Relaxed structures from a DFT study of Nb on Al's site at the antiphase boundary on (110) in NiAl (Pm-3m)

They can include metastable forms and reference structures, such as a clean host or a free molecule. Learned potentials proposed many of the starting structures, and made any amorphous part.

A guest at one site (Al71NbNi72), relaxed in r2SCAN:
144
Lattice="0 8.1003 0 -8.5917 0 0 -1.4319 -2.842 24.3886" pbc="T T T"
Al -1.435 0.416 0.95
Ni -8.596 6.49 0.947
Ni -5.732 6.488 0.947
Al -7.164 0.414 0.95
Al -4.302 0.416 0.951
Ni -8.594 2.441 0.951
Ni -5.735 2.438 0.952
Ni -2.868 2.441 0.951
Al -7.164 4.465 0.952
Al -4.302 4.464 0.951
Al -1.436 4.465 0.951
Ni -2.869 6.491 0.956
Ni -8.595 0.413 2.974
Ni -5.734 0.414 2.976
Ni -2.868 0.413 2.972
Al -7.164 2.441 2.973
Al -4.302 2.44 2.971
Al -1.435 2.44 2.971
Ni -8.596 4.467 2.976
Ni -5.733 4.467 2.977
Ni -2.869 4.463 2.971
Al -7.164 6.491 2.969
Al -4.302 6.491 2.971
Al -1.435 6.49 2.971
Al -7.165 0.416 4.997
Al -4.299 0.42 4.995
Al -1.439 0.42 4.995
Ni -8.596 2.444 4.993
Ni -5.733 2.444 4.994
Ni -2.869 2.444 4.987
Al -7.165 4.472 4.997
Al -4.3 4.468 4.995
Al -1.439 4.468 4.994
Ni -8.599 6.493 4.99
Ni -5.73 6.494 4.99
Ni -2.869 6.494 4.989
Ni -8.601 0.418 7.015
Ni -5.73 0.418 7.015
Ni -2.871 0.43 7.026
Al -7.165 2.445 7.012
Al -4.3 2.448 7.011
Al -1.438 2.447 7.012
Ni -8.6 4.479 7.015
Ni -5.733 4.48 7.014
Ni -2.869 4.479 7.019
Al -7.165 6.497 7.022
Al -4.3 6.497 7.008
Al -1.438 6.498 7.009
Al -7.165 0.391 9.049
Al -4.297 0.413 9.05
Al -1.442 0.414 9.049
Ni -8.582 2.439 9.036
Ni -5.748 2.437 9.034
Ni -2.871 2.436 9.034
Al -7.165 4.475 9.043
Al -4.302 4.452 9.046
Al -1.438 4.452 9.047
Ni -8.623 6.482 9.035
Ni -5.709 6.482 9.034
Ni -2.869 6.477 9.033
Al -4.277 2.429 11.032
Al -1.462 2.43 11.031
Al -7.165 6.502 11.012
Al -4.283 6.477 11.032
Al -1.456 6.478 11.032
Ni -8.652 0.391 11.078
Ni -5.676 0.389 11.079
Ni -2.868 0.391 11.072
Nb -7.164 2.403 11.15
Ni -8.602 4.473 11.07
Ni -5.731 4.472 11.072
Ni -2.87 4.46 11.056
Ni -4.269 -0.391 13.21
Ni -1.465 -0.39 13.21
Ni -7.165 -0.325 13.163
Al -2.868 1.652 13.245
Ni -4.328 3.684 13.175
Ni -1.412 3.685 13.176
Al -8.59 5.727 13.237
Al -5.74 5.728 13.237
Al -2.869 5.674 13.235
Al -8.649 1.626 13.297
Al -5.68 1.624 13.297
Ni -7.166 3.717 13.255
Al -8.596 -0.38 15.214
Al -5.732 -0.38 15.213
Al -2.868 -0.388 15.225
Ni -4.286 1.644 15.247
Ni -1.452 1.642 15.248
Al -8.609 3.674 15.232
Al -5.72 3.675 15.232
Al -2.868 3.672 15.198
Ni -7.165 5.703 15.23
Ni -4.302 5.695 15.219
Ni -1.435 5.693 15.219
Ni -7.164 1.649 15.253
Ni -7.164 -0.429 17.238
Ni -4.301 -0.417 17.248
Ni -1.435 -0.418 17.247
Ni -4.293 3.639 17.246
Ni -1.441 3.639 17.246
Al -2.868 5.666 17.248
Al -8.6 1.613 17.26
Al -5.729 1.614 17.261
Al -2.868 1.617 17.265
Ni -7.164 3.627 17.251
Al -8.598 5.665 17.251
Al -5.731 5.665 17.251
Al -8.594 -0.404 19.269
Al -5.735 -0.404 19.269
Al -2.867 -0.404 19.27
Ni -7.164 1.622 19.275
Ni -4.299 1.621 19.287
Ni -1.438 1.623 19.287
Al -8.598 3.646 19.27
Al -5.73 3.646 19.27
Al -2.868 3.648 19.272
Ni -7.164 5.669 19.274
Ni -4.301 5.673 19.272
Ni -1.435 5.674 19.272
Al -8.596 -2.422 21.294
Al -5.732 -2.422 21.294
Al -2.869 -2.423 21.293
Ni -7.164 -0.393 21.293
Ni -4.301 -0.397 21.292
Ni -1.436 -0.396 21.296
Al -8.594 1.628 21.297
Al -5.734 1.628 21.297
Al -2.869 1.627 21.301
Ni -7.164 3.659 21.293
Ni -4.3 3.654 21.295
Ni -1.436 3.654 21.294
Ni -7.164 -2.428 23.313
Ni -4.301 -2.426 23.314
Ni -1.436 -2.428 23.312
Al -8.595 -0.402 23.317
Al -5.734 -0.401 23.317
Al -2.868 -0.401 23.317
Ni -7.165 1.624 23.316
Ni -4.3 1.623 23.318
Ni -1.436 1.623 23.317
Al -8.596 3.649 23.316
Al -5.732 3.649 23.317
Al -2.869 3.649 23.318

A guest at one site (Al71NbNi72), relaxed in r2SCAN:
144
Lattice="0 8.1003 0 -8.5917 0 0 -1.4319 -2.842 24.3886" pbc="T T T"
Al -7.164 0.419 0.947
Al -4.302 0.419 0.944
Al -1.435 0.419 0.944
Ni -2.869 2.444 0.948
Al -7.165 4.469 0.945
Al -4.301 4.469 0.946
Al -1.436 4.469 0.946
Ni -2.868 6.495 0.947
Ni -8.594 2.446 0.951
Ni -5.734 2.446 0.952
Ni -8.595 6.493 0.951
Ni -5.735 6.492 0.953
Ni -8.595 0.417 2.974
Ni -5.734 0.417 2.974
Ni -2.869 0.417 2.965
Al -7.165 2.446 2.972
Al -4.3 2.443 2.964
Al -1.438 2.443 2.963
Ni -8.599 4.467 2.97
Ni -5.731 4.468 2.97
Ni -2.869 4.467 2.973
Al -7.165 6.491 2.973
Al -4.299 6.494 2.964
Al -1.438 6.494 2.964
Al -7.165 0.425 4.999
Al -4.296 0.424 4.986
Al -1.442 0.423 4.986
Ni -8.608 2.453 4.979
Ni -5.723 2.454 4.978
Ni -2.869 2.453 4.983
Al -7.165 4.474 5.001
Al -4.303 4.474 4.994
Al -1.436 4.475 4.994
Ni -8.607 6.495 4.979
Ni -5.723 6.495 4.98
Ni -2.871 6.495 4.985
Ni -8.609 0.439 7.014
Ni -5.721 0.438 7.014
Ni -2.871 0.435 7.007
Al -7.165 2.477 6.999
Al -4.297 2.452 7.017
Al -1.442 2.452 7.017
Ni -8.618 4.486 7.022
Ni -5.713 4.485 7.022
Ni -2.869 4.488 7.02
Al -7.165 6.483 6.999
Al -4.298 6.508 7.019
Al -1.44 6.509 7.018
Nb -7.165 0.412 9.08
Al -4.266 0.406 9.063
Al -1.472 0.406 9.061
Ni -2.87 2.447 9.052
Ni -8.618 2.459 9.056
Ni -5.714 2.459 9.057
Al -7.166 4.456 9.061
Al -4.285 4.458 9.06
Al -1.453 4.458 9.06
Ni -8.611 6.458 9.059
Ni -5.719 6.457 9.06
Ni -2.868 6.468 9.053
Al -4.29 2.422 11.046
Al -1.449 2.423 11.046
Al -4.293 6.481 11.048
Al -1.446 6.481 11.048
Ni -8.611 0.388 11.108
Ni -5.719 0.388 11.106
Ni -2.868 0.395 11.093
Al -7.166 2.468 11.068
Ni -8.63 4.446 11.079
Ni -5.701 4.446 11.077
Ni -2.87 4.45 11.086
Al -7.165 6.431 11.065
Ni -7.162 -0.374 13.195
Ni -4.3 -0.382 13.22
Ni -1.44 -0.382 13.22
Al -2.868 1.635 13.249
Ni -7.165 3.683 13.204
Ni -4.299 3.666 13.205
Ni -1.44 3.665 13.205
Al -8.607 5.692 13.245
Al -5.722 5.691 13.244
Al -2.868 5.689 13.248
Al -8.601 1.644 13.257
Al -5.728 1.644 13.256
Al -8.594 -0.39 15.213
Al -5.734 -0.39 15.215
Al -2.868 -0.387 15.22
Ni -7.164 1.634 15.236
Ni -4.299 1.639 15.234
Ni -1.437 1.638 15.235
Al -8.597 3.662 15.214
Al -5.733 3.662 15.214
Al -2.868 3.661 15.215
Ni -7.164 5.68 15.221
Ni -4.3 5.688 15.234
Ni -1.438 5.688 15.233
Ni -7.164 -0.416 17.236
Ni -4.299 -0.415 17.242
Ni -1.435 -0.414 17.243
Ni -7.164 3.633 17.242
Ni -4.302 3.637 17.237
Ni -1.434 3.637 17.237
Al -8.596 1.615 17.253
Al -5.732 1.616 17.254
Al -2.869 1.618 17.255
Al -8.595 5.666 17.25
Al -5.735 5.666 17.251
Al -2.867 5.666 17.254
Al -8.595 -0.404 19.266
Al -5.733 -0.403 19.266
Al -2.869 -0.403 19.267
Ni -7.165 1.625 19.277
Ni -4.3 1.621 19.277
Ni -1.435 1.621 19.276
Al -8.597 3.648 19.266
Al -5.731 3.647 19.266
Al -2.869 3.647 19.264
Ni -7.163 5.674 19.273
Ni -4.301 5.672 19.274
Ni -1.436 5.673 19.276
Al -8.595 -2.423 21.292
Al -5.734 -2.423 21.292
Al -2.868 -2.423 21.292
Ni -7.165 -0.394 21.29
Ni -4.301 -0.397 21.292
Ni -1.436 -0.396 21.291
Al -8.596 1.628 21.293
Al -5.732 1.628 21.293
Al -2.869 1.627 21.293
Ni -7.164 3.653 21.289
Ni -4.3 3.654 21.292
Ni -1.438 3.653 21.29
Ni -7.167 -2.425 23.31
Ni -4.3 -2.423 23.307
Ni -1.434 -2.422 23.31
Al -8.596 -0.398 23.314
Al -5.734 -0.399 23.315
Al -2.867 -0.398 23.315
Ni -7.164 1.626 23.308
Ni -4.3 1.627 23.315
Ni -1.437 1.627 23.307
Al -8.596 3.652 23.314
Al -5.734 3.653 23.315
Al -2.867 3.653 23.315

A guest at one site (Al71NbNi72), relaxed in r2SCAN:
144
Lattice="0 8.1003 0 -8.5917 0 0 -1.4319 -2.842 24.3886" pbc="T T T"
Al -7.165 0.415 0.946
Al -4.298 0.419 0.937
Al -1.44 0.418 0.937
Ni -8.597 2.443 0.948
Ni -5.734 2.444 0.948
Ni -2.869 2.443 0.937
Al -7.165 4.472 0.945
Al -4.298 4.468 0.937
Al -1.44 4.468 0.937
Ni -8.6 6.493 0.943
Ni -5.729 6.494 0.943
Ni -2.869 6.494 0.949
Ni -8.61 0.412 2.956
Ni -5.72 0.412 2.956
Ni -2.871 0.411 2.968
Al -7.165 2.442 2.966
Al -4.293 2.443 2.951
Al -1.446 2.442 2.952
Ni -8.61 4.469 2.955
Ni -5.722 4.47 2.954
Ni -2.869 4.472 2.967
Al -7.165 6.493 2.969
Al -4.303 6.492 2.965
Al -1.435 6.493 2.964
Al -7.166 0.396 4.972
Al -4.298 0.426 5.001
Al -1.442 0.427 5
Ni -8.614 2.447 4.966
Ni -5.717 2.445 4.967
Ni -2.872 2.447 4.969
Al -7.166 4.5 4.97
Al -4.299 4.468 5
Al -1.442 4.468 5
Ni -8.619 6.498 4.987
Ni -5.712 6.498 4.987
Ni -2.869 6.497 4.984
Ni -8.617 0.411 7.037
Ni -5.714 0.411 7.038
Ni -2.869 0.416 7.041
Nb -7.167 2.45 7.015
Al -4.267 2.452 7.028
Al -1.472 2.452 7.025
Ni -8.612 4.505 7.034
Ni -5.723 4.504 7.035
Ni -2.87 4.499 7.038
Al -7.166 6.503 7.025
Al -4.288 6.501 7.025
Al -1.451 6.502 7.025
Al -7.165 0.384 9.097
Al -4.299 0.408 9.076
Al -1.439 0.408 9.077
Ni -8.603 2.43 9.079
Ni -5.728 2.429 9.077
Ni -2.868 2.428 9.077
Al -4.299 4.45 9.074
Al -7.165 4.48 9.098
Al -1.44 4.451 9.073
Ni -8.618 6.481 9.062
Ni -5.713 6.48 9.062
Ni -2.87 6.48 9.066
Al -7.165 6.476 11.041
Ni -8.608 0.389 11.101
Ni -5.721 0.39 11.099
Ni -2.87 0.394 11.088
Al -7.165 2.423 11.054
Al -4.297 2.427 11.062
Al -1.442 2.425 11.064
Ni -8.61 4.446 11.094
Ni -5.719 4.447 11.095
Ni -2.867 4.449 11.087
Al -4.302 6.477 11.052
Al -1.437 6.477 11.052
Ni -7.165 -0.38 13.207
Ni -4.3 -0.381 13.215
Ni -1.437 -0.38 13.215
Al -8.598 1.64 13.247
Al -5.73 1.64 13.246
Al -2.868 1.639 13.249
Ni -7.163 3.67 13.207
Ni -4.301 3.673 13.215
Ni -1.435 3.673 13.216
Al -8.594 5.693 13.241
Al -5.733 5.692 13.241
Al -2.867 5.689 13.246
Al -8.594 -0.384 15.213
Al -5.734 -0.384 15.213
Al -2.867 -0.385 15.215
Ni -7.163 1.643 15.227
Ni -4.299 1.641 15.231
Ni -1.437 1.642 15.233
Al -8.595 3.666 15.212
Al -5.732 3.666 15.213
Al -2.868 3.667 15.215
Ni -7.163 5.691 15.229
Ni -4.303 5.692 15.226
Ni -1.433 5.692 15.227
Ni -7.162 -0.411 17.238
Ni -4.3 -0.413 17.235
Ni -1.436 -0.412 17.239
Al -8.595 1.619 17.25
Ni -7.164 3.641 17.236
Ni -4.3 3.638 17.237
Ni -1.434 3.638 17.236
Al -8.596 5.671 17.25
Al -2.868 5.669 17.248
Al -5.732 1.62 17.251
Al -2.869 1.619 17.252
Al -5.731 5.67 17.25
Al -8.595 -0.403 19.263
Al -5.733 -0.403 19.264
Al -2.867 -0.402 19.263
Ni -7.164 1.624 19.271
Ni -4.299 1.622 19.275
Ni -1.435 1.623 19.272
Al -8.596 3.648 19.262
Al -5.731 3.648 19.263
Al -2.869 3.647 19.262
Ni -7.164 5.671 19.27
Ni -4.3 5.673 19.273
Ni -1.437 5.672 19.271
Al -8.596 -2.422 21.289
Al -5.734 -2.421 21.29
Al -2.867 -2.421 21.289
Ni -7.167 -0.395 21.286
Ni -4.3 -0.394 21.282
Ni -1.434 -0.394 21.286
Al -8.596 1.629 21.289
Al -5.734 1.628 21.29
Al -2.867 1.628 21.29
Ni -7.165 3.655 21.282
Ni -4.301 3.656 21.291
Ni -1.436 3.656 21.282
Ni -7.167 -2.425 23.311
Ni -4.3 -2.423 23.303
Ni -1.435 -2.425 23.309
Al -8.596 -0.398 23.31
Al -5.734 -0.398 23.306
Al -2.867 -0.398 23.307
Ni -7.166 1.629 23.311
Ni -4.301 1.627 23.304
Ni -1.435 1.629 23.31
Al -8.597 3.652 23.308
Al -5.733 3.653 23.309
Al -2.868 3.653 23.309

A guest at one site (Al71NbNi72), relaxed in r2SCAN:
144
Lattice="0 8.1003 0 -8.5917 0 0 -1.4319 -2.842 24.3886" pbc="T T T"
Al -7.165 0.394 0.922
Al -4.297 0.421 0.946
Al -1.441 0.422 0.945
Ni -8.611 2.444 0.929
Ni -5.719 2.442 0.928
Ni -2.871 2.443 0.927
Al -7.165 4.492 0.922
Al -4.297 4.465 0.945
Al -1.442 4.465 0.945
Ni -8.617 6.493 0.943
Ni -5.712 6.493 0.943
Ni -2.869 6.494 0.942
Ni -8.614 0.396 2.983
Ni -5.714 0.396 2.983
Ni -2.869 0.397 2.981
Nb -7.165 2.442 2.982
Al -4.264 2.442 2.978
Al -1.474 2.442 2.977
Ni -8.615 4.487 2.981
Ni -5.715 4.487 2.982
Ni -2.87 4.484 2.98
Al -7.164 6.493 2.979
Al -4.288 6.492 2.978
Al -1.449 6.493 2.978
Al -7.164 0.397 5.041
Al -4.296 0.425 5.017
Al -1.442 0.426 5.017
Ni -8.616 2.447 5.029
Ni -5.714 2.447 5.028
Ni -2.868 2.448 5.028
Al -7.164 4.496 5.041
Al -4.296 4.469 5.017
Al -1.442 4.469 5.016
Ni -8.619 6.497 5.012
Ni -5.711 6.496 5.012
Ni -2.869 6.497 5.011
Al -7.165 2.452 7.037
Al -7.165 6.501 7.034
Al -4.302 6.502 7.038
Al -1.436 6.503 7.038
Ni -8.607 0.429 7.063
Ni -5.723 0.429 7.062
Ni -2.87 0.428 7.053
Al -4.293 2.452 7.051
Al -1.445 2.451 7.051
Ni -8.61 4.487 7.062
Ni -5.722 4.488 7.063
Ni -2.868 4.488 7.053
Al -7.165 0.402 9.074
Al -4.3 0.405 9.082
Al -1.438 0.405 9.081
Ni -8.598 2.43 9.06
Ni -5.732 2.43 9.06
Ni -2.869 2.429 9.07
Al -7.165 4.458 9.073
Al -4.298 4.455 9.081
Al -1.44 4.455 9.081
Ni -8.601 6.479 9.063
Ni -5.73 6.48 9.063
Ni -2.869 6.481 9.059
Al -7.165 2.429 11.044
Al -4.303 2.427 11.048
Al -1.435 2.428 11.048
Al -7.165 6.477 11.044
Al -4.3 6.479 11.046
Al -1.438 6.479 11.046
Ni -8.594 0.396 11.08
Ni -5.738 0.396 11.08
Ni -2.867 0.398 11.082
Ni -8.596 4.45 11.077
Ni -5.733 4.448 11.079
Ni -2.87 4.445 11.085
Ni -7.164 -0.378 13.2
Ni -4.3 -0.375 13.199
Ni -1.439 -0.377 13.202
Al -8.596 1.641 13.236
Al -5.733 1.642 13.236
Al -2.869 1.644 13.237
Ni -7.165 3.675 13.199
Ni -4.302 3.674 13.201
Ni -1.435 3.674 13.2
Al -8.596 5.693 13.235
Al -5.731 5.693 13.236
Al -2.869 5.692 13.236
Al -8.596 -0.385 15.204
Al -5.734 -0.385 15.205
Al -2.867 -0.385 15.205
Ni -7.165 1.641 15.218
Ni -4.3 1.64 15.221
Ni -1.436 1.641 15.219
Al -8.596 3.665 15.203
Al -5.732 3.665 15.204
Al -2.869 3.665 15.204
Ni -7.164 5.689 15.217
Ni -4.301 5.691 15.221
Ni -1.436 5.689 15.219
Ni -7.167 -0.414 17.227
Ni -4.299 -0.413 17.224
Ni -1.433 -0.413 17.227
Al -8.596 1.618 17.242
Al -5.734 1.617 17.242
Al -2.867 1.618 17.243
Ni -7.164 3.636 17.223
Ni -4.3 3.637 17.232
Ni -1.435 3.637 17.223
Al -8.596 5.668 17.242
Al -5.734 5.669 17.242
Al -2.867 5.668 17.242
Al -8.596 -0.402 19.255
Al -5.734 -0.403 19.252
Al -2.867 -0.402 19.252
Ni -7.166 1.625 19.267
Ni -4.301 1.623 19.261
Ni -1.434 1.625 19.266
Al -8.596 3.648 19.253
Al -5.733 3.648 19.254
Al -2.867 3.648 19.254
Ni -7.167 5.672 19.267
Ni -4.3 5.673 19.261
Ni -1.434 5.672 19.266
Al -8.597 -2.425 21.285
Al -5.731 -2.422 21.276
Al -2.871 -2.422 21.276
Ni -7.166 -0.395 21.282
Ni -4.301 -0.396 21.272
Ni -1.436 -0.396 21.282
Al -8.597 1.631 21.285
Al -5.731 1.627 21.277
Al -2.871 1.627 21.276
Ni -7.161 3.655 21.279
Ni -4.301 3.654 21.282
Ni -1.439 3.654 21.279
Ni -7.153 -2.429 23.291
Ni -4.302 -2.429 23.301
Ni -1.448 -2.43 23.291
Al -8.597 -0.399 23.305
Al -5.726 -0.398 23.292
Al -2.875 -0.399 23.293
Ni -7.155 1.63 23.292
Ni -4.3 1.631 23.301
Ni -1.448 1.63 23.292
Al -8.597 3.651 23.309
Al -5.734 3.651 23.303
Al -2.867 3.651 23.303

A guest at one site (Al71NbNi72), relaxed in r2SCAN:
144
Lattice="0 8.1003 0 -8.5917 0 0 -1.4319 -2.842 24.3886" pbc="T T T"
Nb -7.164 0.421 0.954
Al -4.264 0.42 0.954
Al -1.473 0.42 0.953
Ni -8.614 2.467 0.956
Ni -5.716 2.467 0.956
Ni -2.869 2.463 0.956
Al -7.165 4.47 0.954
Al -4.287 4.47 0.953
Al -1.45 4.47 0.953
Ni -8.613 6.474 0.957
Ni -5.715 6.474 0.958
Ni -2.868 6.477 0.957
Ni -8.611 0.417 3.009
Ni -5.717 0.415 3.008
Ni -2.868 0.416 3.009
Al -4.297 2.439 2.987
Al -1.441 2.439 2.987
Al -7.164 2.468 3.012
Ni -8.618 4.466 2.993
Ni -5.711 4.466 2.992
Ni -2.869 4.466 2.994
Al -7.164 6.469 3.012
Al -4.296 6.496 2.987
Al -1.441 6.496 2.987
Al -7.165 0.423 5.02
Al -4.294 0.423 5.033
Al -1.444 0.423 5.034
Ni -8.608 2.453 5.023
Ni -5.722 2.453 5.024
Ni -2.868 2.452 5.012
Al -7.165 4.473 5.016
Al -4.302 4.473 5.022
Al -1.436 4.474 5.022
Ni -8.608 6.494 5.024
Ni -5.721 6.494 5.023
Ni -2.869 6.492 5.012
Ni -8.597 0.433 7.047
Ni -5.734 0.433 7.047
Al -7.165 2.455 7.033
Al -4.298 2.451 7.041
Al -1.44 2.451 7.041
Ni -2.87 4.483 7.047
Al -7.165 6.499 7.033
Al -4.298 6.502 7.041
Al -1.44 6.502 7.041
Ni -2.87 0.434 7.057
Ni -8.601 4.482 7.05
Ni -5.73 4.483 7.051
Al -7.165 0.402 9.073
Al -4.302 0.402 9.076
Al -1.437 0.402 9.076
Ni -8.596 2.427 9.055
Ni -5.733 2.428 9.057
Ni -2.871 2.427 9.062
Al -7.165 4.452 9.075
Al -4.302 4.453 9.074
Al -1.436 4.452 9.074
Ni -8.596 6.475 9.056
Ni -5.735 6.476 9.057
Ni -2.869 6.477 9.061
Al -7.165 2.425 11.04
Al -4.302 2.426 11.042
Al -1.437 2.424 11.041
Al -7.165 6.474 11.041
Al -4.302 6.475 11.041
Al -1.436 6.476 11.041
Ni -8.594 0.394 11.077
Ni -5.734 0.393 11.078
Ni -2.87 0.393 11.081
Ni -8.598 4.443 11.081
Ni -5.734 4.443 11.082
Ni -2.868 4.445 11.074
Ni -7.166 -0.377 13.196
Ni -4.3 -0.38 13.199
Ni -1.437 -0.378 13.196
Al -8.596 1.641 13.231
Al -5.732 1.64 13.232
Al -2.869 1.64 13.233
Ni -7.165 3.671 13.195
Ni -4.3 3.672 13.199
Ni -1.438 3.67 13.196
Al -8.596 5.691 13.232
Al -5.734 5.691 13.233
Al -2.867 5.69 13.231
Al -8.596 -0.385 15.201
Al -5.735 -0.386 15.201
Al -2.866 -0.386 15.202
Ni -7.165 1.64 15.212
Ni -4.3 1.64 15.22
Ni -1.436 1.641 15.212
Al -8.596 3.664 15.201
Al -5.735 3.666 15.202
Al -2.867 3.666 15.202
Ni -7.168 5.69 15.215
Ni -4.3 5.691 15.211
Ni -1.434 5.691 15.215
Ni -7.165 -0.412 17.228
Ni -4.3 -0.413 17.22
Ni -1.434 -0.411 17.227
Al -8.597 1.618 17.236
Al -5.733 1.618 17.237
Al -2.868 1.619 17.238
Ni -7.166 3.635 17.228
Ni -4.3 3.638 17.221
Ni -1.434 3.636 17.226
Al -8.596 5.669 17.238
Al -5.734 5.668 17.234
Al -2.867 5.669 17.235
Al -5.73 -0.402 19.247
Al -2.871 -0.402 19.246
Al -5.731 3.649 19.246
Al -2.87 3.649 19.246
Al -8.597 -0.399 19.255
Ni -7.161 1.624 19.259
Ni -4.3 1.624 19.264
Ni -1.439 1.624 19.259
Al -8.597 3.646 19.255
Ni -7.165 5.674 19.263
Ni -4.3 5.673 19.253
Ni -1.436 5.674 19.263
Al -8.597 -2.421 21.279
Al -5.726 -2.42 21.267
Al -2.875 -2.421 21.268
Ni -7.154 -0.39 21.266
Ni -4.3 -0.389 21.277
Ni -1.448 -0.39 21.267
Al -8.597 1.629 21.284
Al -5.734 1.629 21.278
Al -2.867 1.63 21.278
Ni -7.153 3.652 21.267
Ni -4.302 3.652 21.276
Ni -1.448 3.651 21.267
Ni -7.152 -2.422 23.286
Ni -4.302 -2.422 23.285
Ni -1.449 -2.422 23.287
Al -8.597 -0.372 23.284
Al -5.729 -0.4 23.308
Al -2.873 -0.4 23.309
Ni -7.143 1.629 23.302
Ni -4.3 1.628 23.299
Ni -1.458 1.629 23.303
Al -8.597 3.629 23.284
Al -5.729 3.657 23.309
Al -2.873 3.658 23.308
